Relaxed structures from a DFT study of these cases:
- Ir (Fm-3m)
- pseudomorphic Ir on V(100)

They can include metastable forms and reference structures, such as a clean host or a free molecule. Learned potentials proposed many of the starting structures, and made any amorphous part.

Whole layers (IrV10, net moment 0.4 μB), relaxed in r2SCAN+rVV10 with the first 2 atoms held:
11
Lattice="2.9752 0 0 0 2.9752 0 0 0 35.4" pbc="T T F"
V 0 0 2
V 1.488 1.488 3.488
V 2.973 0 4.962
V 1.481 1.488 6.481
V 2.965 0 7.951
V 1.474 1.488 9.433
V 2.959 0 10.931
V 1.471 1.488 12.422
V 2.958 0 13.851
V 1.47 1.488 15.394
Ir 2.958 0 16.708

Whole layers (IrV10), relaxed in PBEsol with the first 2 atoms held:
11
Lattice="2.9587 0 0 0 2.9587 0 0 0 35.2035" pbc="T T F"
V 0 0 1.989
V 1.479 1.479 3.468
V 0 0 4.903
V 1.48 1.479 6.428
V 0.002 0 7.887
V 1.482 1.479 9.361
V 0.003 0 10.852
V 1.483 1.479 12.335
V 0.004 0 13.764
V 1.483 1.479 15.291
Ir 0.004 0 16.621

Whole layers (IrV10), relaxed in rev-vdW-DF2 with the first 2 atoms held:
11
Lattice="2.976 0 0 0 2.976 0 0 0 35.4096" pbc="T T F"
V 0 0 2
V 1.488 1.488 3.489
V 0.001 0 4.934
V 1.492 1.488 6.467
V 0.004 0 7.935
V 1.492 1.488 9.418
V 0.005 0 10.916
V 1.493 1.488 12.41
V 0.005 0 13.846
V 1.492 1.488 15.381
Ir 0.005 0 16.723

Whole layers (IrV10, net moment 0.4 μB), relaxed in RPBE with the first 2 atoms held:
11
Lattice="3.0213 0 0 0 3.0213 0 0 0 35.9483" pbc="T T F"
V 0 0 2.031
V 1.511 1.511 3.542
V 3.02 0 5.016
V 1.508 1.51 6.564
V 3.017 0 8.056
V 1.505 1.51 9.561
V 3.014 0 11.083
V 1.502 1.51 12.598
V 3.011 0 14.046
V 1.5 1.51 15.616
Ir 3.011 0 16.941

Whole layers (Ir2V10, net moment 2 μB), relaxed in r2SCAN+rVV10 with the first 2 atoms held:
12
Lattice="2.9752 0 0 0 2.9752 0 0 0 35.4" pbc="T T F"
V 0 0 2
V 1.488 1.488 3.488
V 0.001 0 4.963
V 1.49 1.488 6.481
V 0.004 0 7.95
V 1.492 1.488 9.438
V 0.005 0 10.931
V 1.492 1.488 12.421
V 0.004 0 13.901
V 1.491 1.488 15.341
Ir 0.003 0 16.794
Ir 1.49 1.488 18.477

Whole layers (Ir2V10, net moment 0.4 μB), relaxed in PBEsol with the first 2 atoms held:
12
Lattice="2.9587 0 0 0 2.9587 0 0 0 35.2035" pbc="T T F"
V 0 0 1.989
V 1.479 1.479 3.468
V 2.957 0 4.903
V 1.477 1.479 6.425
V 2.956 2.958 7.884
V 1.476 1.479 9.366
V 2.955 2.958 10.847
V 1.474 1.479 12.325
V 2.951 2.958 13.814
V 1.471 1.479 15.22
Ir 2.95 2.958 16.706
Ir 1.471 1.479 18.393

Whole layers (Ir2V10, net moment 0.5 μB), relaxed in rev-vdW-DF2 with the first 2 atoms held:
12
Lattice="2.976 0 0 0 2.976 0 0 0 35.4096" pbc="T T F"
V 0 0 2
V 1.488 1.488 3.489
V 0 0 4.935
V 1.489 1.488 6.466
V 0.002 0 7.934
V 1.491 1.488 9.424
V 0.004 0 10.916
V 1.493 1.488 12.402
V 0.006 0 13.897
V 1.494 1.488 15.319
Ir 0.006 0 16.808
Ir 1.494 1.488 18.53

Whole layers (Ir2V10, net moment 1.4 μB), relaxed in RPBE with the first 2 atoms held:
12
Lattice="3.0213 0 0 0 3.0213 0 0 0 35.9483" pbc="T T F"
V 0 0 2.031
V 1.511 1.511 3.542
V 3.018 0 5.017
V 1.505 1.511 6.564
V 3.014 0 8.056
V 1.502 1.511 9.568
V 3.011 0 11.084
V 1.498 1.511 12.592
V 3.006 0 14.1
V 1.495 1.511 15.56
Ir 3.005 0 17.022
Ir 1.495 1.511 18.722

Whole layers (Ir3V10, net moment 0.3 μB), relaxed in r2SCAN+rVV10 with the first 2 atoms held:
13
Lattice="2.9752 0 0 0 2.9752 0 0 0 35.4" pbc="T T F"
V 0 0 2
V 1.488 1.488 3.488
V 2.973 0 4.962
V 1.482 1.488 6.48
V 2.967 0 7.953
V 1.477 1.488 9.431
V 2.962 0 10.931
V 1.472 1.488 12.428
V 2.958 0 13.866
V 1.47 1.488 15.386
Ir 2.957 0 16.782
Ir 1.467 1.488 18.785
Ir 2.955 0 20.294

Whole layers (Ir3V10), relaxed in PBEsol with the first 2 atoms held:
13
Lattice="2.9587 0 0 0 2.9587 0 0 0 35.2035" pbc="T T F"
V 0 0 1.989
V 1.479 1.479 3.468
V 0.002 0 4.902
V 1.485 1.479 6.426
V 0.01 0 7.89
V 1.493 1.479 9.359
V 0.017 0 10.85
V 1.499 1.479 12.342
V 0.02 0 13.78
V 1.5 1.479 15.272
Ir 0.021 0 16.706
Ir 1.502 1.479 18.687
Ir 0.022 0 20.226

Whole layers (Ir3V10), relaxed in rev-vdW-DF2 with the first 2 atoms held:
13
Lattice="2.976 0 0 0 2.976 0 0 0 35.4096" pbc="T T F"
V 0 0 2.001
V 1.488 1.488 3.489
V 0 0 4.933
V 1.489 1.488 6.465
V 0.001 0 7.938
V 1.491 1.488 9.417
V 0.005 0 10.916
V 1.494 1.488 12.416
V 0.008 0 13.863
V 1.496 1.488 15.367
Ir 0.008 0 16.805
Ir 1.497 1.488 18.813
Ir 0.008 0 20.368

Whole layers (Ir3V10, net moment 0.4 μB), relaxed in RPBE with the first 2 atoms held:
13
Lattice="3.0213 0 0 0 3.0213 0 0 0 35.9483" pbc="T T F"
V 0 0 2.031
V 1.511 1.511 3.542
V 0.001 0 5.017
V 1.513 1.511 6.565
V 0.004 0 8.061
V 1.517 1.511 9.563
V 0.007 0.001 11.086
V 1.518 1.511 12.607
V 0.007 0.001 14.067
V 1.518 1.511 15.612
Ir 0.007 0.001 17.024
Ir 1.518 1.511 19.06
Ir 0.007 0.001 20.579

Whole layers (IrV10, net moment 2 μB), relaxed in r2SCAN+rVV10 with the first 2 atoms held:
11
Lattice="2.9752 0 0 0 2.9752 0 0 0 35.4" pbc="T T F"
V 0 0 2
V 1.488 1.488 3.488
V 0.001 0 4.96
V 1.488 1.488 6.481
V 0 0 7.949
V 1.487 1.488 9.423
V 2.975 0 10.944
V 1.487 1.488 12.419
V 0 0 13.829
Ir 1.489 1.488 15.419
V 0.002 0 16.991

Whole layers (IrV10, net moment 2.3 μB), relaxed in PBEsol with the first 2 atoms held:
11
Lattice="2.9587 0 0 0 2.9587 0 0 0 35.2035" pbc="T T F"
V 0 0 1.989
V 1.479 1.479 3.468
V 0.002 0 4.901
V 1.486 1.48 6.427
V 0.011 0 7.89
V 1.494 1.48 9.352
V 0.017 0.001 10.869
V 1.498 1.48 12.335
V 0.019 0.001 13.712
Ir 1.498 1.48 15.341
V 0.019 0.001 16.856

Whole layers (IrV10, net moment 2.3 μB), relaxed in rev-vdW-DF2 with the first 2 atoms held:
11
Lattice="2.976 0 0 0 2.976 0 0 0 35.4096" pbc="T T F"
V 0 0 2
V 1.488 1.488 3.489
V 2.975 0 4.932
V 1.486 1.488 6.466
V 2.974 0 7.937
V 1.486 1.488 9.408
V 2.973 0 10.933
V 1.484 1.488 12.408
V 2.972 0 13.795
Ir 1.483 1.488 15.434
V 2.971 0 16.974

Whole layers (IrV10, net moment 2 μB), relaxed in RPBE with the first 2 atoms held:
11
Lattice="3.0213 0 0 0 3.0213 0 0 0 35.9483" pbc="T T F"
V 0 0 2.031
V 1.511 1.511 3.542
V 3.02 0 5.016
V 1.508 1.51 6.564
V 3.017 0 8.058
V 1.505 1.51 9.555
V 3.015 0 11.1
V 1.504 1.51 12.596
V 3.014 0 14.012
Ir 1.503 1.51 15.647
V 3.014 0 17.198
